Relaxed surfaces of Ag4Bi2O5 (Pnna)

Miller indices refer to the conventional cell with roughly a = 14.3 Å, b = 5.7 Å, c = 8.8 Å. A slab's termination, or an adsorbate's site, needn't be the most stable one. Unless it was free, the lattice is the bulk crystal's, which may come from another functional.

A (102) slab (48 Ag, 24 Bi and 60 O atoms), relaxed in r2SCAN with the first 84 atoms held:
132
Lattice="5.8379 0 0 0 29.871 0 0 0 31.639" pbc="T T F"
Ag 2.919 13.912 12.163
Ag 0.066 26.313 12.207
O 2.919 28.847 12.163
O 3.233 3.482 12.52
Ag 0.066 4.001 12.506
O 3.233 25.875 12.486
Bi 0.024 11.965 12.561
O 2.126 12.021 12.574
Ag 1.459 6.632 12.68
Ag 4.378 6.577 12.697
Bi 2.943 1.245 12.816
O 5.045 1.188 12.803
Ag 2.985 9.208 12.871
O 0.314 9.727 12.857
O 0.314 17.205 12.891
O 0 14.233 13.214
Ag 2.985 16.767 13.17
Ag 0 29.169 13.214
O 5.045 23.815 13.534
Bi 2.943 23.855 13.492
O 0.793 27.371 13.93
Bi 2.895 27.332 13.972
Ag 2.853 4.548 14.295
O 0 7.082 14.25
Ag 0 22.017 14.25
O 5.524 4.11 14.574
O 5.524 11.588 14.607
Ag 2.853 12.107 14.594
Bi 2.895 20.07 14.649
O 0.793 20.127 14.661
Ag 1.459 14.738 14.767
Ag 4.378 14.683 14.784
O 3.712 9.294 14.891
Bi 5.814 9.35 14.903
O 2.605 17.833 14.944
Ag 5.772 17.314 14.958
O 2.605 25.311 14.978
Ag 2.919 7.403 15.302
O 2.919 22.339 15.301
Ag 5.772 24.873 15.257
O 3.712 2.05 15.621
Bi 5.814 2.089 15.579
O 2.126 5.606 16.018
Bi 0.024 5.566 16.06
Ag 2.919 0.252 16.337
O 2.919 15.188 16.338
Ag 0.066 12.654 16.382
O 3.233 12.216 16.661
O 3.233 19.694 16.695
Ag 0.066 20.213 16.681
Bi 0.024 28.176 16.736
O 2.126 28.232 16.749
Ag 1.459 22.844 16.855
Ag 4.378 22.788 16.872
O 5.045 17.4 16.978
Bi 2.943 17.456 16.99
Ag 2.985 25.419 17.045
O 0.314 25.939 17.032
O 0.314 3.545 17.065
Ag 2.985 3.107 17.344
O 0 0.573 17.389
Ag 0 15.509 17.389
Bi 2.943 10.195 17.667
O 5.045 10.155 17.709
O 0.793 13.711 18.105
Bi 2.895 13.672 18.147
Ag 0 8.358 18.425
O 0 23.293 18.425
Ag 2.853 20.759 18.47
O 5.524 20.321 18.748
Bi 2.895 6.411 18.823
O 0.793 6.467 18.836
O 5.524 27.799 18.782
Ag 2.853 28.319 18.768
Ag 1.459 1.079 18.942
Ag 4.378 1.023 18.959
Ag 5.772 3.654 19.133
O 2.605 4.173 19.119
O 3.712 25.506 19.065
Bi 5.814 25.562 19.078
O 2.605 11.651 19.153
Ag 5.772 11.213 19.432
O 2.919 8.679 19.476
Ag 2.919 23.615 19.476
Bi 0.004 29.381 7.318
O 3.759 29.397 7.36
Ag 2.914 27.596 8.014
O 2.065 25.746 8.483
Bi 5.818 25.744 8.467
O 0.435 0.938 8.643
O 0 27.878 8.883
Ag 3.027 0.521 9.071
Bi 2.844 7.538 9.524
O 4.93 7.594 9.475
Ag 5.785 5.79 10.082
O 5.397 25.367 10.379
Bi 2.844 3.802 10.474
O 0.766 3.915 10.511
Ag 2.791 25.851 10.462
Ag 4.405 28.333 10.635
Ag 1.424 28.429 10.611
Ag 5.745 1.136 10.689
O 2.533 1.597 10.785
O 2.456 9.002 10.829
O 2.891 6.057 11.093
Ag 5.711 8.629 11.142
O 3.773 15.704 11.522
Bi 0.023 15.698 11.616
Bi 5.815 21.829 20.023
O 2.065 21.823 20.117
O 2.947 1.598 20.546
Ag 0.127 28.898 20.497
O 3.382 28.524 20.81
O 3.305 6.058 20.854
Ag 0.093 6.519 20.95
Ag 4.414 9.097 21.028
Ag 1.433 9.193 21.004
O 5.072 3.74 21.128
Bi 2.994 3.853 21.165
Ag 3.047 11.675 21.177
O 0.441 12.159 21.26
Ag 0.053 1.865 21.557
Bi 2.994 0.117 22.115
O 0.908 0.061 22.164
Ag 2.811 7.135 22.568
O 0 9.648 22.756
O 5.403 6.717 22.996
Bi 0.02 11.783 23.172
O 3.773 11.781 23.156
Ag 2.924 9.93 23.625
O 2.079 8.13 24.279
Bi 5.834 8.146 24.321
